Relaxed point defects in CuAlBe2Te4 (I-42m)

Each is one defect in a periodic cell, named by the atoms that it adds and removes. Nearby atoms may have rearranged, and its site needn't be the most stable one. Unless it was free, the lattice is the bulk crystal's, which may come from another functional.

Si in place of one Al atom (Al5Be12Cu6SiTe24, charge -1), relaxed in r2SCAN+rVV10:
48
Lattice="2.907 -8.721 -5.8463 2.907 8.721 -5.8463 8.721 -2.907 5.8463" pbc="T T T"
Be 5.9 -2.911 -8.79
Te 4.37 -4.364 -7.409
Te 7.291 -1.45 -7.379
Te 4.343 1.522 -7.403
Si 4.74 -1.036 -6.779
Cu 3.045 -2.784 -5.852
Cu 2.911 -8.714 -5.836
Al 5.836 -5.822 -5.827
Cu 8.713 -2.891 -5.847
Cu 2.905 2.914 -5.84
Cu 8.662 2.856 -5.759
Al 5.828 5.808 -5.831
Te 7.19 1.369 -4.354
Te 4.331 -7.283 -4.276
Te 7.311 -4.322 -4.276
Te 13.105 -4.322 -4.287
Te 10.105 -1.439 -4.296
Te 4.368 4.294 -4.294
Te 4.434 -1.401 -4.176
Be 8.67 0.113 -2.973
Be 5.924 2.847 -2.979
Be 5.811 -8.698 -2.903
Be 2.919 -5.787 -2.912
Be 8.711 -5.828 -2.919
Be 5.856 -2.907 -2.881
Be 11.614 -2.816 -2.941
Be 2.928 0.024 -2.889
Be 8.717 5.814 -2.901
Te 10.174 -4.364 -1.554
Te 10.223 1.446 -1.552
Te 10.197 -10.187 -1.541
Te 7.235 -7.217 -1.528
Te 4.414 -4.381 -1.529
Te 1.446 -1.417 -1.539
Te 7.28 -1.409 -1.531
Te 4.417 1.449 -1.53
Te 7.235 4.399 -1.542
Al 8.724 -8.692 0.025
Al 8.706 -2.905 0.038
Cu 5.826 -0.009 0.014
Al 8.734 2.924 -0.016
Te 10.258 -7.19 1.537
Te 7.223 -4.398 1.582
Te 4.39 -1.41 1.583
Te 10.222 -1.423 1.574
Te 7.254 1.432 1.561
Be 8.744 -5.803 2.925
Be 8.723 -0.012 2.924

Si in place of one Al atom (Al15Be32Cu16SiTe64, charge +1), relaxed in r2SCAN+rVV10:
128
Lattice="11.628 11.628 0 -11.628 11.628 0 0 11.628 11.6926" pbc="T T T"
Cu 0.001 5.805 0
Al -2.898 8.717 0.004
Al 2.918 8.707 0.002
Cu -5.814 11.616 0
Cu 5.817 11.62 0.001
Al -2.916 14.537 0.003
Al 2.901 14.517 0.002
Al 8.729 14.516 0
Cu -5.812 17.435 -0.001
Cu 0.002 17.432 -0.001
Cu 5.814 17.431 0
Al -2.913 20.333 0
Cu 0.002 23.247 0.004
Te -1.425 4.379 1.57
Te -4.398 7.24 1.552
Te 1.414 7.244 1.554
Te -7.259 10.21 1.568
Te -1.428 10.213 1.553
Te 4.383 10.208 1.554
Te 1.41 13.049 1.556
Te 7.245 13.047 1.573
Te -10.209 13.058 1.558
Te -4.399 13.054 1.555
Te -7.242 16.025 1.556
Te -1.43 16.02 1.555
Te 4.382 16.018 1.551
Te -4.4 18.866 1.56
Te 1.411 18.879 1.57
Te -1.431 21.833 1.56
Be -2.902 5.828 2.922
Be 2.915 5.835 2.915
Be -5.809 8.735 2.923
Be 0.003 8.738 2.922
Be 5.809 8.727 2.92
Be -2.902 11.645 2.922
Be 2.905 11.635 2.923
Be -8.708 11.682 2.926
Be -0.003 14.542 2.924
Be 5.812 14.541 2.923
Be -11.585 14.556 2.929
Be -5.807 14.555 2.918
Be -2.912 17.447 2.919
Be 2.907 17.449 2.924
Be -0.039 20.348 2.929
Be -2.912 23.228 2.932
Te -1.474 7.304 4.285
Te -4.317 10.149 4.283
Te 1.493 10.146 4.291
Te -7.274 13.12 4.296
Te -1.474 13.113 4.293
Te 4.337 13.112 4.287
Te -10.128 15.977 4.293
Te -4.319 15.959 4.291
Te 1.493 15.957 4.285
Te 7.309 15.959 4.285
Te -7.289 18.929 4.292
Te -1.479 18.914 4.299
Te 4.343 18.927 4.289
Te -4.333 21.769 4.298
Te 1.48 21.792 4.332
Te -1.455 24.725 4.343
Al -0.001 5.822 5.846
Cu -2.905 8.715 5.843
Al -5.796 11.62 5.847
Al 0.002 11.619 5.847
Al 5.798 11.618 5.848
Cu -8.719 14.531 5.839
Cu -2.904 14.525 5.848
Cu 2.908 14.524 5.844
Al -5.815 17.431 5.836
Al 0.002 17.415 5.849
Cu -8.722 20.34 5.847
Cu -2.909 20.335 5.846
Si 0.002 23.243 5.847
Al 5.817 17.432 5.859
Cu 2.914 20.338 5.85
Cu -2.911 26.158 5.85
Te -1.493 10.147 7.401
Te -4.333 13.114 7.407
Te 1.479 13.115 7.4
Te -7.308 15.958 7.408
Te -1.491 15.955 7.41
Te 4.32 15.959 7.402
Te -10.154 18.933 7.406
Te -4.34 18.926 7.405
Te 1.482 18.917 7.395
Te 7.292 18.933 7.4
Te -7.311 21.773 7.408
Te -1.477 21.792 7.362
Te 4.336 21.771 7.396
Te -4.352 24.749 7.397
Te 1.456 24.727 7.351
Te -1.501 27.605 7.398
Be -0.003 8.737 8.769
Be -2.901 11.636 8.771
Be 2.904 11.642 8.77
Be -5.81 14.542 8.771
Be 0.007 14.542 8.77
Be 5.808 14.554 8.774
Be -2.904 17.448 8.771
Be 2.915 17.449 8.775
Be -8.727 17.455 8.769
Be 8.714 17.463 8.776
Be -5.819 20.36 8.769
Be 0.042 20.351 8.766
Be 5.823 20.357 8.774
Be 2.917 23.23 8.763
Be -2.92 23.309 8.767
Be -0.043 26.184 8.762
Te -1.408 13.05 10.137
Te -4.378 16.016 10.144
Te 1.434 16.02 10.138
Te -7.232 18.867 10.14
Te -1.41 18.88 10.124
Te 4.403 18.869 10.134
Te -10.198 21.838 10.139
Te -4.369 21.836 10.124
Te 1.436 21.834 10.135
Te 7.251 21.836 10.14
Te -7.229 24.682 10.137
Te -1.42 24.686 10.134
Te 4.387 24.676 10.123
Te 1.427 27.632 10.122
Te -4.383 27.652 10.135
Te -1.413 30.499 10.139
Cu -0.001 23.249 11.687
Al -8.711 26.164 11.691
Al 2.899 31.972 11.689

Si in place of one Al atom (Al15Be32Cu16SiTe64, atomic moments summing to 0.6 μB), relaxed in r2SCAN+rVV10:
128
Lattice="11.628 11.628 0 -11.628 11.628 0 0 11.628 11.6926" pbc="T T T"
Al -2.908 8.708 0.004
Al 2.909 8.707 0.007
Cu -5.814 11.618 0.001
Cu 0.001 11.615 0.003
Al -8.719 14.523 0.002
Al -2.907 14.524 0.001
Al 2.909 14.524 0.002
Al 8.719 14.524 0
Cu -5.813 17.432 0.001
Cu -0.003 17.433 0.001
Al 2.908 20.337 0
Te -1.434 4.401 1.547
Te 7.212 13.054 1.544
Te -1.436 21.831 1.547
Te -4.404 7.238 1.558
Te 1.415 7.236 1.561
Te -7.249 10.207 1.558
Te -1.433 10.204 1.557
Te 4.383 10.204 1.559
Te -10.216 13.053 1.554
Te -4.401 13.054 1.559
Te 1.414 13.053 1.557
Te -7.246 16.02 1.556
Te -1.433 16.02 1.556
Te 4.381 16.022 1.558
Te -4.399 18.869 1.557
Te 1.413 18.866 1.556
Be -0.008 2.92 2.909
Be -2.907 5.824 2.923
Be 2.904 5.819 2.928
Be -5.816 8.732 2.926
Be 0 8.73 2.925
Be 5.814 8.731 2.926
Be -8.729 11.64 2.927
Be -2.908 11.638 2.925
Be 2.908 11.638 2.924
Be 8.702 11.635 2.893
Be -5.817 14.545 2.927
Be 0 14.546 2.925
Be 5.813 14.546 2.923
Be -2.909 17.452 2.923
Be 2.906 17.453 2.924
Be -0.009 20.357 2.917
Te -1.528 24.756 4.221
Te -1.473 7.295 4.293
Te -4.323 10.145 4.293
Te 1.493 10.146 4.29
Te -7.292 13.108 4.294
Te -1.473 13.11 4.292
Te 4.342 13.111 4.291
Te -10.142 15.948 4.291
Te -4.323 15.96 4.291
Te 1.493 15.96 4.292
Te 7.305 15.961 4.291
Te -7.288 18.923 4.29
Te -1.474 18.923 4.289
Te 4.336 18.928 4.294
Te -4.319 21.776 4.286
Te 1.488 21.752 4.285
Al 0.001 11.616 5.848
Cu -2.909 14.522 5.846
Cu 2.909 14.523 5.846
Al -5.814 17.432 5.849
Al 0 17.431 5.848
Al 5.815 17.432 5.847
Cu -8.72 20.336 5.845
Cu -2.901 20.343 5.843
Cu 8.721 20.335 5.847
Al -5.811 23.245 5.846
Si -0.003 23.283 5.849
Cu -2.902 26.144 5.835
Al 0 29.054 5.848
Cu 2.901 20.34 5.85
Al 5.812 23.243 5.85
Cu 2.901 26.142 5.855
Te -1.494 10.145 7.402
Te -4.341 13.112 7.402
Te 1.475 13.113 7.402
Te -7.307 15.96 7.401
Te -1.494 15.959 7.402
Te 4.324 15.959 7.403
Te -10.154 18.926 7.4
Te -4.335 18.93 7.4
Te 1.475 18.923 7.406
Te 7.29 18.924 7.403
Te -1.49 21.75 7.414
Te -7.307 21.774 7.4
Te 4.32 21.773 7.407
Te -4.333 24.739 7.399
Te -1.489 27.576 7.4
Te 1.527 24.754 7.469
Be 0 8.731 8.768
Be -2.908 11.638 8.77
Be 2.908 11.639 8.77
Be -5.815 14.545 8.769
Be 0 14.545 8.769
Be 5.819 14.545 8.768
Be 8.724 17.447 8.766
Be -8.722 17.452 8.769
Be -2.907 17.453 8.77
Be 2.91 17.451 8.772
Be -5.814 20.36 8.768
Be 0.008 20.354 8.779
Be 5.814 20.357 8.769
Be -2.9 23.267 8.77
Be 2.925 23.26 8.799
Be 0.007 26.175 8.783
Te -1.415 13.053 10.136
Te -4.38 16.019 10.134
Te 1.436 16.017 10.137
Te -7.228 18.867 10.134
Te -1.416 18.865 10.139
Te 4.4 18.867 10.139
Te -10.193 21.831 10.136
Te -4.38 21.833 10.138
Te 1.437 21.828 10.146
Te 7.247 21.829 10.134
Te -7.227 24.682 10.136
Te -1.412 24.681 10.139
Te 4.413 24.682 10.148
Te -4.38 27.647 10.139
Te 1.434 27.654 10.145
Te -1.415 30.492 10.133
Cu 0.004 17.433 11.691
Cu 5.814 23.238 11.691
Cu 5.814 29.057 11.691
Al -2.907 31.964 11.688
Cu 0 34.872 11.689

Si in place of one Al atom (Al5Be12Cu6SiTe24, charge +1), loosely relaxed in HSE06:
48
Lattice="2.907 -8.721 -5.8463 2.907 8.721 -5.8463 8.721 -2.907 5.8463" pbc="T T T"
Be 5.758 -2.919 -8.762
Te 4.321 -4.371 -7.417
Te 7.241 -1.443 -7.356
Te 4.369 1.434 -7.365
Al 5.806 -5.823 -5.85
Cu 8.725 -2.92 -5.851
Si 5.802 -0.005 -5.844
Te 4.329 -7.303 -4.281
Te 7.295 -4.359 -4.29
Te 13.104 -4.347 -4.291
Te 4.353 -1.461 -4.343
Te 10.175 -1.499 -4.271
Te 7.257 1.443 -4.344
Te 4.312 4.366 -4.282
Be 5.852 -2.914 -2.953
Be 2.892 0.032 -2.95
Be 5.758 2.9 -2.951
Be 5.81 -8.693 -2.919
Be 2.945 -5.818 -2.922
Be 8.717 -5.835 -2.931
Be 11.625 -2.965 -2.921
Be 8.717 -0.049 -2.939
Be 11.616 2.896 -2.943
Be 8.706 5.802 -2.931
Te 10.182 -10.209 -1.58
Te 7.249 -7.256 -1.56
Te 10.172 -4.397 -1.564
Te 4.376 -4.345 -1.588
Te 1.438 -1.437 -1.611
Te 7.234 -1.442 -1.574
Te 4.362 1.43 -1.578
Te 10.163 1.427 -1.595
Te 7.227 4.35 -1.599
Al 8.732 -8.733 -0.007
Cu 5.795 -5.811 -0.03
Cu 11.618 -5.836 -0.009
Al 2.895 -2.888 -0.01
Al 8.697 -2.925 -0.01
Cu 5.787 -0.012 -0.004
Cu 11.609 0.001 -0.01
Al 8.697 2.89 -0.003
Te 10.17 -1.438 1.547
Te 10.203 -7.27 1.585
Te 7.221 -4.399 1.559
Te 4.354 -1.434 1.588
Te 7.225 1.416 1.558
Be 8.697 -0.015 2.904
Cu 8.725 -2.918 5.824

Si in place of one Al atom (Al5Be12Cu6SiTe24, atomic moments summing to 0.6 μB), relaxed in HSE06:
48
Lattice="2.907 -8.721 -5.8463 2.907 8.721 -5.8463 8.721 -2.907 5.8463" pbc="T T T"
Be 5.806 -2.922 -8.788
Te 7.296 -1.492 -7.451
Te 4.311 1.489 -7.463
Te 4.334 -4.349 -7.423
Al 5.802 -5.818 -5.851
Cu 8.705 -2.914 -5.86
Si 5.793 -0.01 -5.858
Al 11.613 -0.009 -5.852
Cu 8.707 2.882 -5.85
Al 5.803 5.802 -5.851
Te 4.326 -7.3 -4.288
Te 7.283 -4.346 -4.283
Te 13.099 -4.347 -4.283
Te 10.13 -1.482 -4.291
Te 7.29 1.473 -4.253
Te 4.325 4.315 -4.289
Te 4.311 -1.506 -4.244
Be 5.812 -8.729 -2.947
Be 2.9 -5.815 -2.947
Be 8.715 -5.821 -2.933
Be 5.807 -2.926 -2.923
Be 11.615 -2.916 -2.948
Be 2.893 -0.011 -2.919
Be 8.71 -0.015 -2.925
Be 5.8 2.898 -2.927
Be 11.617 2.897 -2.939
Be 8.711 5.803 -2.932
Te 10.177 -10.193 -1.58
Te 7.242 -7.259 -1.582
Te 4.367 -4.397 -1.568
Te 10.181 -4.378 -1.578
Te 1.416 -1.45 -1.57
Te 7.238 -1.45 -1.575
Te 4.363 1.431 -1.572
Te 10.182 1.435 -1.576
Te 7.242 4.367 -1.573
Cu 11.622 -5.812 -0.013
Al 8.712 -2.915 -0.004
Cu 5.807 -0.006 -0.014
Cu 11.616 -0.014 -0.017
Al 8.713 2.899 -0.008
Cu 11.611 5.809 -0.013
Te 10.183 -7.248 1.551
Te 7.232 -4.392 1.56
Te 4.383 -1.443 1.556
Te 10.192 -1.443 1.564
Te 7.235 1.423 1.562
Be 8.714 -0.008 2.909

Si in place of one Al atom (Al5Be12Cu6SiTe24, charge -1), loosely relaxed in HSE06:
48
Lattice="2.907 -8.721 -5.8463 2.907 8.721 -5.8463 8.721 -2.907 5.8463" pbc="T T T"
Cu 5.813 0.002 -11.677
Be 5.908 -2.92 -8.799
Te 4.375 -4.355 -7.423
Te 7.277 -1.442 -7.402
Te 4.346 1.503 -7.43
Si 4.76 -1.015 -6.779
Al 5.833 -5.819 -5.835
Cu 8.709 -2.886 -5.843
Cu 3.024 -2.804 -5.839
Cu 2.911 2.907 -5.838
Al 5.827 5.807 -5.836
Cu 8.656 2.845 -5.75
Te 4.342 -7.274 -4.268
Te 7.297 -4.334 -4.264
Te 13.094 -4.336 -4.262
Te 10.107 -1.42 -4.287
Te 7.176 1.353 -4.324
Te 4.391 4.295 -4.285
Te 4.444 -1.39 -4.185
Be 11.605 -2.814 -2.952
Be 8.673 0.119 -2.96
Be 5.935 2.85 -2.966
Be 5.812 -8.696 -2.908
Be 2.926 -5.79 -2.912
Be 8.716 -5.819 -2.913
Be 5.851 -2.903 -2.886
Be 2.929 0.019 -2.895
Be 8.728 5.817 -2.903
Te 10.182 -4.356 -1.563
Te 1.454 -1.424 -1.551
Te 4.405 1.457 -1.551
Te 10.221 1.455 -1.554
Te 10.193 -10.174 -1.549
Te 7.243 -7.223 -1.544
Te 4.409 -4.374 -1.539
Te 7.281 -1.416 -1.547
Te 7.251 4.404 -1.549
Al 8.72 -8.693 0.021
Al 8.708 -2.904 0.028
Cu 5.819 -0.005 0.015
Al 8.734 2.925 -0.01
Te 10.234 -7.215 1.562
Te 7.239 -4.388 1.587
Te 4.378 -1.428 1.595
Te 10.209 -1.436 1.586
Te 7.26 1.443 1.577
Be 8.741 -5.802 2.929
Be 8.726 -0.006 2.927
